Relaxed crystal structures

GaSnO3(NO) (Pc), relaxed in r2SCAN+rVV10:
{"group": "Pc", "cell": {"a": 10.309, "b": 3.127, "c": 5.418, "beta": 99.84}, "sites": [["Ga", "2a", 0, 0.2386, 0], ["Sn", "2a", 0.3906, 0.2502, 0.4619], ["N", "2a", 0.8567, 0.1959, 0.6228], ["O", "2a", 0.0636, 0.2664, 0.3551], ["O", "2a", 0.29, 0.2486, 0.0959], ["O", "2a", 0.4896, 0.2509, 0.8274], ["O", "2a", 0.7389, 0.1823, 0.586]]}

GaSnO3(NO) (Pnnm), relaxed in r2SCAN+rVV10:
{"group": "Pnnm", "cell": {"a": 24.243, "b": 4.776, "c": 3.179}, "sites": [["Sn", "4g", 0.2009, 0.797, 0], ["Ga", "4g", 0.3803, 0.8137, 0], ["O", "4g", 0.2601, 0.1051, 0], ["O", "4g", 0.3386, 0.4835, 0], ["O", "4g", 0.1433, 0.4817, 0], ["O", "4g", 0.453, 0.7374, 0], ["N", "4g", 0.4747, 0.0078, 0]]}

GaSnO3(NO) (Pmn21), relaxed in r2SCAN+rVV10:
{"group": "Pmn2_1", "cell": {"a": 3.16, "b": 56.352, "c": 4.885}, "sites": [["Sn", "2a", 0.5, 0.0207, 0.5], ["Sn", "2a", 0, 0.0623, 0.0008], ["Sn", "2a", 0.5, 0.2302, 0.1674], ["Sn", "2a", 0, 0.2718, 0.6682], ["Sn", "2a", 0.5, 0.3134, 0.1676], ["Ga", "2a", 0.5, 0.0961, 0.486], ["Ga", "2a", 0.5, 0.1434, 0.8553], ["Ga", "2a", 0, 0.1492, 0.3129], ["Ga", "2a", 0, 0.1965, 0.6823], ["Ga", "2a", 0, 0.3479, 0.6488], ["O", "2a", 0, 0.0037, 0.3155], ["O", "2a", 0, 0.0378, 0.6852], ["O", "2a", 0.5, 0.0451, 0.1839], ["O", "2a", 0.5, 0.0799, 0.8232], ["O", "2a", 0, 0.0849, 0.3342], ["O", "2a", 0.5, 0.128, 0.5059], ["O", "2a", 0, 0.1282, 0.0028], ["O", "2a", 0, 0.1645, 0.6623], ["O", "2a", 0.5, 0.1644, 0.1654], ["O", "2a", 0.5, 0.2077, 0.8341], ["O", "2a", 0, 0.2127, 0.3451], ["O", "2a", 0, 0.2475, -0.0156], ["O", "2a", 0.5, 0.2547, 0.483], ["O", "2a", 0.5, 0.2888, 0.8534], ["O", "2a", 0, 0.2964, 0.354], ["O", "2a", 0, 0.3308, -0.0126], ["O", "2a", 0.5, 0.3367, 0.4995], ["O", "2a", 0, 0.3783, 0.8214], ["O", "2a", 0, 0.4121, 0.5964], ["O", "2a", 0, 0.3781, 0.3792], ["N", "2a", 0, 0.3911, 0.591], ["N", "2a", 0.5, 0.4259, 0.0984], ["N", "2a", 0.5, 0.4453, 0.0933], ["N", "2a", 0, 0.4691, 0.5933], ["N", "2a", 0, 0.4885, 0.5964]]}

Ga4Sn5O16 (C2/m), no spin, relaxed in r2SCAN+rVV10:
{"group": "C2/m", "cell": {"a": 37.727, "b": 3.154, "c": 4.884, "beta": 92.51}, "sites": [["Sn", "2a", 0, 0, 0], ["Sn", "4i", 0.0621, 0.5, 0.5213], ["Sn", "4i", 0.1243, 0, 0.0415], ["Ga", "4i", 0.1749, 0.5, 0.5733], ["Ga", "4i", 0.2457, 0.5, 0.2275], ["O", "4i", 0.0253, 0.5, 0.1947], ["O", "4i", 0.0367, 0, 0.698], ["O", "4i", 0.0876, 0, 0.3444], ["O", "4i", 0.0985, 0.5, 0.8497], ["O", "4i", 0.1507, 0.5, 0.2281], ["O", "4i", 0.1581, 0, 0.7196], ["O", "4i", 0.2227, 0.5, 0.5692], ["O", "4i", 0.2229, 0, 0.0721]]}

GaSnO3(NO) (Pc), relaxed in r2SCAN+rVV10:
{"group": "Pc", "cell": {"a": 31.604, "b": 4.918, "c": 5.499, "beta": 97.31}, "sites": [["Ga", "2a", 0.0334, 0.7233, 0.324], ["Ga", "2a", 0.0768, 0.757, 0.79], ["Ga", "2a", 0.1458, 0.2519, 0.9533], ["Ga", "2a", 0.1921, 0.2537, 0.4347], ["Ga", "2a", 0.679, 0.2864, 0.8026], ["Sn", "2a", 0.2676, 0.2521, 0.1324], ["Sn", "2a", 0.3516, 0.2506, 0.8679], ["Sn", "2a", 0.4358, 0.2499, 0.6055], ["Sn", "2a", 0.5201, 0.2512, 0.3439], ["Sn", "2a", 0.6043, 0.2452, 0.0813], ["O", "2a", 0.0212, 0.5957, 0.6443], ["O", "2a", 0.0516, 0.0533, 0.5477], ["O", "2a", 0.0911, 0.5933, 0.4379], ["O", "2a", 0.1341, 0.0943, 0.3013], ["O", "2a", 0.1688, 0.5528, 0.1917], ["O", "2a", 0.2056, 0.0905, 0.0885], ["O", "2a", 0.2469, 0.5914, 0.938], ["O", "2a", 0.2917, 0.9254, 0.3411], ["O", "2a", 0.3281, 0.5767, 0.6613], ["O", "2a", 0.3766, 0.9311, 0.0819], ["O", "2a", 0.4116, 0.5708, 0.394], ["O", "2a", 0.4612, 0.9327, 0.8211], ["O", "2a", 0.4956, 0.5689, 0.1308], ["O", "2a", 0.5454, 0.9349, 0.5605], ["O", "2a", 0.5801, 0.5683, 0.868], ["O", "2a", 0.6303, 0.9341, 0.2988], ["O", "2a", 0.664, 0.5769, 0.598], ["O", "2a", 0.7441, 0.364, 0.8274], ["O", "2a", 0.7116, 0.0756, 0.5778], ["O", "2a", 0.7803, 0.1463, 0.5745], ["N", "2a", 0.7481, 0.1944, 0.657], ["N", "2a", 0.8383, 0.6962, 0.6534], ["N", "2a", 0.8628, 0.7573, 0.5404], ["N", "2a", 0.9273, 0.7655, 0.1057], ["N", "2a", 0.9589, 0.8181, 0.1978]]}

Ga2Sn3O9 (R-3c), no spin, relaxed in r2SCAN+rVV10:
{"group": "R-3c", "cell": {"a": 5.145, "c": 40.285}, "sites": [["Sn", "6b", 0, 0, 0], ["Sn", "12c", 0, 0, 0.1095], ["Ga", "12c", 0, 0, 0.2138], ["O", "18e", 0.2999, 0, 0.25], ["O", "36f", 0.3315, -0.0043, 0.0288]]}

GaSnO3(NO) (Pmn21), relaxed in r2SCAN+rVV10:
{"group": "Pmn2_1", "cell": {"a": 3.183, "b": 58.506, "c": 4.829}, "sites": [["Sn", "2a", 0.5, 0.0201, 0.5003], ["Sn", "2a", 0, 0.0602, 0.0003], ["Sn", "2a", 0.5, 0.1004, 0.5001], ["Sn", "2a", 0, 0.1406, 0], ["Sn", "2a", 0.5, 0.2294, 0.7811], ["Ga", "2a", 0.5, 0.1741, 0.4827], ["Ga", "2a", 0, 0.2542, 0.2254], ["Ga", "2a", 0.5, 0.2965, 0.0626], ["Ga", "2a", 0, 0.3177, 0.5179], ["Ga", "2a", 0.5, 0.35, -0.0371], ["O", "2a", 0, 0.0041, 0.3102], ["O", "2a", 0, 0.0361, 0.6903], ["O", "2a", 0.5, 0.0443, 0.1902], ["O", "2a", 0.5, 0.0762, 0.8105], ["O", "2a", 0, 0.0844, 0.3106], ["O", "2a", 0, 0.1164, 0.6899], ["O", "2a", 0.5, 0.1246, 0.1911], ["O", "2a", 0.5, 0.1569, 0.8127], ["O", "2a", 0, 0.1645, 0.3132], ["O", "2a", 0.5, 0.2037, 0.5355], ["O", "2a", 0, 0.2241, 0.0419], ["O", "2a", 0, 0.2467, 0.585], ["O", "2a", 0.5, 0.2608, 0.0389], ["O", "2a", 0, 0.2904, 0.2533], ["O", "2a", 0.5, 0.3043, 0.7016], ["O", "2a", 0.5, 0.3267, 0.2548], ["O", "2a", 0, 0.3425, -0.2172], ["O", "2a", 0.5, 0.3728, 0.2539], ["O", "2a", 0.5, 0.4097, 0.1666], ["O", "2a", 0.5, 0.3844, 0.8307], ["N", "2a", 0.5, 0.3907, 0.0833], ["N", "2a", 0, 0.4294, 0.672], ["N", "2a", 0, 0.447, 0.5946], ["N", "2a", 0.5, 0.4702, 0.0966], ["N", "2a", 0.5, 0.4887, 0.1282]]}

GaSnO3(NO) (Pmn21), relaxed in r2SCAN+rVV10:
{"group": "Pmn2_1", "cell": {"a": 3.171, "b": 57.51, "c": 4.82}, "sites": [["Sn", "2a", 0, 0.0205, 0.0034], ["Sn", "2a", 0.5, 0.0615, 0.5038], ["Sn", "2a", 0, 0.1026, 0.0027], ["Sn", "2a", 0.5, 0.1437, 0.5052], ["Sn", "2a", 0, 0.1846, 0], ["Ga", "2a", 0.5, 0.2298, -0.1035], ["Ga", "2a", 0, 0.2486, 0.3511], ["Ga", "2a", 0.5, 0.2924, 0.1892], ["Ga", "2a", 0, 0.3139, 0.6438], ["Ga", "2a", 0.5, 0.3469, 0.0896], ["O", "2a", 0.5, 0.0044, 0.1961], ["O", "2a", 0.5, 0.0366, 0.8105], ["O", "2a", 0, 0.0455, 0.3099], ["O", "2a", 0, 0.0774, 0.6982], ["O", "2a", 0.5, 0.0868, 0.1995], ["O", "2a", 0.5, 0.1181, 0.8046], ["O", "2a", 0, 0.1283, 0.302], ["O", "2a", 0, 0.1583, 0.7117], ["O", "2a", 0.5, 0.1705, 0.2179], ["O", "2a", 0.5, 0.1986, 0.7797], ["O", "2a", 0, 0.2187, 0.1599], ["O", "2a", 0, 0.242, 0.7119], ["O", "2a", 0.5, 0.2558, 0.1636], ["O", "2a", 0, 0.286, 0.3788], ["O", "2a", 0.5, 0.3002, 0.8274], ["O", "2a", 0.5, 0.3232, 0.3811], ["O", "2a", 0, 0.3392, -0.0916], ["O", "2a", 0.5, 0.37, 0.3822], ["O", "2a", 0.5, 0.4076, 0.2967], ["O", "2a", 0.5, 0.382, -0.0411], ["N", "2a", 0.5, 0.3882, 0.2123], ["N", "2a", 0, 0.4279, 0.8018], ["N", "2a", 0, 0.4457, 0.7244], ["N", "2a", 0.5, 0.4696, 0.2264], ["N", "2a", 0.5, 0.4884, 0.2596]]}

GaSnO3(NO) (Pmn21), relaxed in r2SCAN+rVV10:
{"group": "Pmn2_1", "cell": {"a": 3.176, "b": 56.477, "c": 4.807}, "sites": [["Ga", "2a", 0.5, 0.0185, 0.527], ["Ga", "2a", 0, 0.0403, 0.0686], ["Ga", "2a", 0.5, 0.0837, 0.2524], ["Ga", "2a", 0, 0.1049, 0.7911], ["Ga", "2a", 0, 0.3471, 0.7945], ["Sn", "2a", 0.5, 0.1445, 0.3184], ["Sn", "2a", 0, 0.1864, 0.8154], ["Sn", "2a", 0.5, 0.2282, 0.3169], ["Sn", "2a", 0, 0.2701, 0.8161], ["Sn", "2a", 0.5, 0.312, 0.3159], ["O", "2a", 0, 0.009, 0.2601], ["O", "2a", 0, 0.0326, 0.707], ["O", "2a", 0.5, 0.0464, 0.2602], ["O", "2a", 0, 0.0777, 0.0612], ["O", "2a", 0.5, 0.0903, 0.6161], ["O", "2a", 0.5, 0.1153, 0.0508], ["O", "2a", 0, 0.13, 0.5317], ["O", "2a", 0, 0.1597, 0.1111], ["O", "2a", 0.5, 0.1708, 0.6146], ["O", "2a", 0.5, 0.2023, 0.0145], ["O", "2a", 0, 0.2122, 0.5127], ["O", "2a", 0, 0.2445, 0.1219], ["O", "2a", 0.5, 0.2537, 0.6228], ["O", "2a", 0.5, 0.2865, 0.0096], ["O", "2a", 0, 0.2955, 0.5099], ["O", "2a", 0, 0.3288, 0.1296], ["O", "2a", 0.5, 0.3362, 0.6414], ["O", "2a", 0, 0.3765, 0.9916], ["O", "2a", 0, 0.4112, 0.7852], ["O", "2a", 0, 0.3783, 0.5435], ["N", "2a", 0, 0.3903, 0.7668], ["N", "2a", 0.5, 0.4256, 0.2869], ["N", "2a", 0.5, 0.4449, 0.2766], ["N", "2a", 0, 0.4689, 0.7766], ["N", "2a", 0, 0.4882, 0.7809]]}

Ga2O3 (Pnma), no spin, relaxed in r2SCAN+rVV10:
{"group": "Pnma", "cell": {"a": 13.845, "b": 3.064, "c": 5.093}, "sites": [["Ga", "4c", 0.0095, 0.25, 0.7306], ["Ga", "4c", 0.2039, 0.25, 0.0909], ["O", "4c", 0.0728, 0.25, 0.0774], ["O", "4c", 0.0735, 0.75, 0.5816], ["O", "4c", 0.2487, 0.75, 0.2487]]}

GaSnO3(NO) (Pc), relaxed in r2SCAN+rVV10:
{"group": "Pc", "cell": {"a": 3.175, "b": 56.835, "c": 5.738, "beta": 123.39}, "sites": [["Ga", "2a", 0, 0.0184, 0], ["Ga", "2a", 0.0429, 0.0402, 0.5421], ["Ga", "2a", 0.7261, 0.0833, 0.7261], ["Ga", "2a", 0.7596, 0.3458, 0.2736], ["Ga", "2a", 0.7659, 0.1045, 0.2652], ["Sn", "2a", 0.7912, 0.1856, 0.2892], ["Sn", "2a", 0.792, 0.269, 0.2899], ["Sn", "2a", 0.7927, 0.2273, 0.7908], ["Sn", "2a", 0.7927, 0.3107, 0.7902], ["Sn", "2a", 0.7942, 0.1439, 0.7922], ["N", "2a", 0.5593, 0.4267, 0.8267], ["N", "2a", 0.5696, 0.4881, 0.3324], ["N", "2a", 0.576, 0.4688, 0.3389], ["N", "2a", 0.5767, 0.446, 0.8389], ["N", "2a", 0.6211, 0.3873, 0.3168], ["O", "2a", 0.0357, 0.0774, 0.5346], ["O", "2a", 0.0866, 0.159, 0.5841], ["O", "2a", 0.0899, 0.1702, 0.0874], ["O", "2a", 0.0914, 0.09, 0.0903], ["O", "2a", 0.0959, 0.3353, 0.1063], ["O", "2a", 0.0975, 0.2434, 0.595], ["O", "2a", 0.0983, 0.2528, 0.0959], ["O", "2a", 0.106, 0.3273, 0.5996], ["O", "2a", 0.2323, 0.0089, 0.7329], ["O", "2a", 0.4844, 0.2943, 0.9837], ["O", "2a", 0.4856, 0.2853, 0.4837], ["O", "2a", 0.489, 0.2114, 0.9875], ["O", "2a", 0.4907, 0.2014, 0.4892], ["O", "2a", 0.5078, 0.1295, 0.0066], ["O", "2a", 0.527, 0.1148, 0.5252], ["O", "2a", 0.5581, 0.4076, 0.3348], ["O", "2a", 0.6387, 0.3782, 0.1155], ["O", "2a", 0.6795, 0.0324, 0.18], ["O", "2a", 0.6813, 0.3715, 0.4974], ["O", "2a", 0.7337, 0.0462, 0.7339]]}

GaSnO3(NO) (P21), relaxed in r2SCAN+rVV10:
{"group": "P2_1", "cell": {"a": 3.175, "b": 4.773, "c": 57.442, "beta": 88.81}, "sites": [["Sn", "2a", 0.7422, 0.0038, 0.0207], ["Sn", "2a", 0.2266, 0.5041, 0.062], ["Sn", "2a", 0.711, 0.0034, 0.1033], ["Sn", "2a", 0.1954, 0.5049, 0.1447], ["Sn", "2a", 0.6798, 0.0019, 0.1861], ["Ga", "2a", 0.1651, 0.5286, 0.225], ["Ga", "2a", 0.657, 0.0682, 0.2462], ["Ga", "2a", 0.1412, 0.2545, 0.2888], ["Ga", "2a", 0.6384, 0.798, 0.3108], ["Ga", "2a", 0.1372, 0.3484, 0.3436], ["O", "2a", 0.2483, 0.1985, 0.0046], ["O", "2a", 0.2362, 0.809, 0.0367], ["O", "2a", 0.7327, 0.3087, 0.046], ["O", "2a", 0.7206, 0.6998, 0.0779], ["O", "2a", 0.217, 0.2006, 0.0875], ["O", "2a", 0.2051, 0.8053, 0.119], ["O", "2a", 0.7013, 0.3038, 0.1291], ["O", "2a", 0.6897, 0.7079, 0.1599], ["O", "2a", 0.1854, 0.211, 0.1711], ["O", "2a", 0.1744, 0.7865, 0.2003], ["O", "2a", 0.6689, 0.2682, 0.2149], ["O", "2a", 0.6597, 0.7034, 0.2395], ["O", "2a", 0.1549, 0.2597, 0.252], ["O", "2a", 0.6434, 0.0628, 0.283], ["O", "2a", 0.1448, 0.6178, 0.2965], ["O", "2a", 0.1241, 0.062, 0.3201], ["O", "2a", 0.6368, 0.5375, 0.3359], ["O", "2a", 0.4003, 0.0617, 0.3654], ["O", "2a", 0.3225, 0.1332, 0.4031], ["O", "2a", 0.0668, 0.4275, 0.3777], ["N", "2a", 0.2671, 0.2033, 0.3836], ["N", "2a", 0.756, 0.6392, 0.4269], ["N", "2a", 0.7715, 0.6899, 0.4454], ["N", "2a", 0.2629, 0.189, 0.4691], ["N", "2a", 0.2546, 0.1688, 0.4881]]}

GaSnO3(NO) (P21), relaxed in r2SCAN+rVV10:
{"group": "P2_1", "cell": {"a": 3.155, "b": 4.791, "c": 22.11, "beta": 87.19}, "sites": [["Ga", "2a", 0.3558, 0, 0.187], ["Ga", "2a", 0.1583, 0.0462, 0.7656], ["Sn", "2a", 0.3056, 0.0755, 0.3384], ["Sn", "2a", 0.2315, 0.0741, 0.5539], ["N", "2a", 0.2208, 0.4796, 0.0607], ["N", "2a", 0.3735, 0.683, 0.0468], ["O", "2a", 0.0581, 0.2657, 0.0748], ["O", "2a", 0.3562, 0.3715, 0.1969], ["O", "2a", 0.3298, 0.7995, 0.2651], ["O", "2a", 0.2823, 0.3718, 0.4061], ["O", "2a", 0.2546, 0.7756, 0.4865], ["O", "2a", 0.2081, 0.3698, 0.622], ["O", "2a", 0.1808, 0.785, 0.7006], ["O", "2a", 0.137, 0.3317, 0.8333]]}
